Relaxed structures from a DFT study of one Ga atom on free-standing pristine monolayer 1T-PtS2

They can include metastable forms and reference structures, such as a clean host or a free molecule. Learned potentials proposed many of the starting structures, and made any amorphous part.

A slab (GaPt16S32, net moment 1 μB), relaxed in r2SCAN+rVV10:
49
Lattice="14.0943 0 0 -7.0471 12.206 0 0 0 16" pbc="T T F"
S 7.918 2.548 5.817
S 4.449 2.568 5.817
S 6.167 5.54 5.815
S 9.698 5.596 5.847
S 7.933 8.655 5.841
S -4.41 11.689 5.841
S -0.878 11.691 5.846
S 6.166 11.698 5.85
S 0.878 2.537 5.858
S 11.466 2.538 5.853
S -0.877 5.598 5.854
S 2.644 5.593 5.855
S -2.648 8.648 5.858
S 0.879 8.642 5.853
S 4.407 8.651 5.856
S 2.654 11.689 5.853
Pt 2.657 1.53 7.084
Pt 6.178 1.526 7.084
Pt 9.686 1.528 7.087
Pt 13.206 1.525 7.11
Pt -2.64 4.575 7.097
Pt 0.884 4.577 7.103
Pt 4.411 4.573 7.094
Pt 7.934 4.566 7.084
Pt -0.882 7.629 7.105
Pt 2.644 7.626 7.101
Pt 6.168 7.614 7.082
Pt 9.683 7.618 7.101
Pt -6.159 10.677 7.085
Pt -2.637 10.691 7.101
Pt 0.885 10.68 7.096
Pt 4.401 10.686 7.108
S 4.414 0.525 8.336
S 7.931 0.512 8.339
S 2.654 3.561 8.341
S 6.178 3.554 8.333
S 9.689 3.556 8.34
S -2.646 6.605 8.349
S 4.409 6.602 8.34
S 7.917 6.595 8.335
S -0.876 9.669 8.348
S 0.85 0.49 8.389
S 11.459 0.504 8.367
S -0.882 3.562 8.351
S 0.883 6.611 8.351
S -4.402 9.661 8.365
S 2.641 9.662 8.35
S 6.166 9.7 8.389
Ga 7.705 10.804 10.185

A slab (GaPt16S32, net moment 1 μB), relaxed in r2SCAN+rVV10:
49
Lattice="14.0943 0 0 -7.0471 12.206 0 0 0 16" pbc="T T F"
S 0.873 2.544 5.804
S 11.456 2.543 5.805
S 4.441 2.567 5.783
S 7.886 2.568 5.782
S -0.882 5.598 5.807
S 2.64 5.597 5.808
S 6.165 5.551 5.783
S 9.69 5.597 5.809
S -2.643 8.647 5.807
S 0.878 8.647 5.807
S 4.401 8.654 5.804
S 7.928 8.654 5.805
S -4.41 11.694 5.804
S -0.882 11.698 5.809
S 2.646 11.695 5.805
S 6.165 11.699 5.79
Pt -0.882 1.531 7.049
Pt 2.652 1.534 7.045
Pt 9.677 1.534 7.045
Pt 6.165 7.618 7.045
Pt -6.164 10.68 7.048
Pt 4.4 10.68 7.049
Pt 6.165 1.53 7.054
Pt 0.881 4.579 7.055
Pt 4.405 4.578 7.053
Pt 7.924 4.578 7.054
Pt 11.448 4.579 7.055
Pt -0.882 7.631 7.057
Pt 2.642 7.629 7.055
Pt 9.687 7.629 7.055
Pt -2.643 10.684 7.055
Pt 0.879 10.684 7.055
S 0.835 0.484 8.327
S 4.406 0.516 8.297
S 7.923 0.516 8.297
S 11.497 0.484 8.329
S -0.882 3.561 8.304
S 2.647 3.562 8.297
S 6.164 3.562 8.304
S 9.682 3.562 8.297
S -2.646 6.612 8.305
S 0.882 6.612 8.305
S 4.406 6.608 8.297
S 7.923 6.608 8.297
S -4.406 9.665 8.303
S -0.882 9.667 8.305
S 2.642 9.665 8.303
S 6.165 9.716 8.327
Ga 6.165 11.699 10.218

A slab (GaPt16S32, net moment 1 μB), relaxed in r2SCAN+rVV10:
49
Lattice="14.0943 0 0 -7.0471 12.206 0 0 0 16" pbc="T T F"
S 7.933 2.589 5.821
S 11.403 2.608 5.821
S 6.155 5.636 5.848
S 9.685 5.582 5.819
S 7.919 8.698 5.843
S 6.167 11.73 5.845
S 0.88 2.58 5.859
S 4.388 2.579 5.857
S -0.887 5.635 5.858
S 2.636 5.639 5.857
S -2.65 8.693 5.861
S 0.878 8.683 5.858
S 4.405 8.691 5.863
S -4.407 11.739 5.854
S -0.897 11.729 5.858
S 2.637 11.731 5.851
Pt -0.898 1.572 7.087
Pt 2.645 1.567 7.112
Pt 6.166 1.569 7.092
Pt 9.673 1.567 7.088
Pt -2.653 4.614 7.097
Pt 0.874 4.619 7.105
Pt 4.398 4.616 7.1
Pt 7.918 4.608 7.087
Pt -4.412 7.655 7.085
Pt -0.887 7.668 7.106
Pt 2.64 7.671 7.109
Pt 6.169 7.66 7.103
Pt -6.177 10.717 7.088
Pt -2.643 10.729 7.114
Pt 0.873 10.72 7.101
Pt 4.396 10.733 7.106
S 7.921 0.553 8.344
S 11.439 0.568 8.34
S -0.896 3.602 8.344
S 6.163 3.597 8.342
S 9.674 3.595 8.337
S -2.653 6.643 8.343
S 7.934 6.636 8.338
S 0.907 0.532 8.392
S 4.393 0.547 8.371
S 2.639 3.603 8.355
S 4.404 6.646 8.352
S 0.875 6.652 8.354
S -4.409 9.74 8.393
S -0.884 9.704 8.356
S 2.634 9.71 8.353
S 6.16 9.702 8.37
Ga -5.952 10.858 10.181

A slab (GaPt16S32, net moment 1 μB), relaxed in r2SCAN+rVV10:
49
Lattice="14.0943 0 0 -7.0471 12.206 0 0 0 16" pbc="T T F"
Pt -0.727 1.441 6.533
S 1.105 2.787 6.597
S 6.066 11.389 6.601
S 11.355 2.597 6.669
S 4.392 2.549 6.799
S 7.956 2.525 6.802
S -0.87 5.606 6.833
S 2.628 5.625 6.842
S 6.167 5.594 6.795
S 9.719 5.579 6.801
S 4.371 8.645 6.842
S -2.648 8.652 6.809
S 7.915 8.655 6.799
S -4.441 11.718 6.794
S -0.89 11.699 6.809
S 2.638 11.682 6.833
S 0.875 8.649 6.851
Pt 6.165 1.532 8.044
Pt 2.629 1.556 8.04
Pt 7.937 4.572 8.039
Pt 9.683 7.626 8.043
Pt -2.664 10.692 8.05
Pt 7.894 10.678 8.041
Pt 9.71 1.523 8.055
Pt -2.63 4.56 8.055
Pt 0.896 4.617 8.09
Pt 4.408 4.586 8.053
Pt -0.897 7.641 8.082
Pt 2.627 7.638 8.11
Pt 6.16 7.622 8.054
Pt 4.377 10.648 8.091
Pt 0.861 10.687 8.082
Ga -0.872 1.521 8.929
S 4.389 0.522 9.291
S 7.913 0.521 9.315
S 2.655 3.572 9.312
S 6.174 3.565 9.287
S 9.699 3.555 9.292
S -2.662 6.617 9.314
S 4.412 6.607 9.322
S 7.928 6.603 9.286
S 6.162 9.647 9.313
S -4.424 9.669 9.291
S -0.913 9.681 9.317
S 0.851 6.639 9.372
S 2.602 9.675 9.372
S 1.042 0.416 9.455
S 11.305 0.413 9.467
S -0.871 3.735 9.466

A slab (GaPt16S32, net moment 1 μB), relaxed in r2SCAN+rVV10:
49
Lattice="14.0943 0 0 -7.0471 12.206 0 0 0 16" pbc="T T F"
S 7.908 8.489 6.548
S -4.267 11.807 6.535
S 5.989 11.807 6.534
S -0.891 11.769 6.63
S 2.612 11.769 6.63
S 0.861 2.562 6.712
S 4.381 2.593 6.688
S 7.908 2.611 6.686
S 11.436 2.592 6.688
S -0.893 5.62 6.717
S 2.615 5.62 6.717
S 6.141 5.644 6.712
S 9.675 5.644 6.712
S -2.646 8.671 6.69
S 0.861 8.667 6.68
S 4.368 8.671 6.69
Ga 7.908 10.701 7.07
Pt 2.615 1.536 7.948
Pt 13.202 1.536 7.948
Pt 6.15 1.576 7.92
Pt 9.666 1.576 7.92
Pt -0.891 7.66 7.949
Pt 2.613 7.66 7.949
Pt -2.62 10.718 7.911
Pt 0.861 10.728 7.892
Pt 4.341 10.717 7.91
Pt -2.657 4.611 7.96
Pt 0.861 4.596 7.965
Pt 4.379 4.611 7.96
Pt 7.908 4.631 7.953
Pt -4.405 7.687 7.962
Pt 6.127 7.687 7.963
S 4.4 0.535 9.169
S 7.908 0.546 9.152
S 11.416 0.534 9.169
S -0.902 3.556 9.202
S 2.624 3.556 9.202
S 6.149 3.598 9.194
S 9.667 3.598 9.194
S 0.861 6.64 9.208
S -2.663 6.657 9.204
S 4.385 6.657 9.204
S 7.908 6.684 9.209
S -0.882 9.722 9.16
S 2.604 9.722 9.16
S 0.861 0.647 9.334
S -4.104 9.625 9.402
S 5.825 9.625 9.402
Pt 7.907 10.535 9.466

A slab (GaPt16S32, net moment 1 μB), relaxed in r2SCAN+rVV10:
49
Lattice="14.0943 0 0 -7.0471 12.206 0 0 0 16" pbc="T T F"
Ga 7.823 10.753 5.87
S 5.961 11.824 7.367
S 0.879 2.572 7.533
S 4.394 2.563 7.545
S 7.907 2.564 7.537
S 11.427 2.572 7.508
S 6.152 5.608 7.544
S 9.683 5.608 7.537
S 4.386 8.649 7.534
S -0.887 11.713 7.539
S 2.613 11.719 7.512
S -0.883 5.611 7.559
S 2.632 5.611 7.554
S -2.625 8.648 7.56
S 0.875 8.656 7.562
S 7.939 8.652 7.56
S -4.394 11.7 7.563
Pt 2.625 1.548 8.792
Pt 6.154 1.541 8.79
Pt 9.674 1.546 8.768
Pt -0.9 1.558 8.751
Pt -2.649 4.592 8.795
Pt 0.875 4.591 8.803
Pt 4.396 4.592 8.799
Pt 7.918 4.596 8.788
Pt -4.383 7.634 8.803
Pt -0.878 7.638 8.816
Pt 2.637 7.643 8.804
Pt 6.147 7.648 8.791
Pt -6.166 10.69 8.832
Pt -2.627 10.675 8.805
Pt 0.873 10.694 8.798
Pt 4.375 10.696 8.753
S 0.839 0.529 10.014
S 4.392 0.519 10.041
S 7.922 0.526 10.03
S 11.44 0.527 9.997
S -0.887 3.554 10.038
S 2.637 3.564 10.044
S 6.159 3.575 10.042
S 9.682 3.572 10.027
S 4.407 6.63 10.044
S 7.922 6.633 10.037
S 2.654 9.686 10.041
S 6.137 9.704 10.012
S -2.647 6.629 10.062
S 0.882 6.62 10.059
S -4.279 9.601 10.13
S -0.889 9.673 10.065
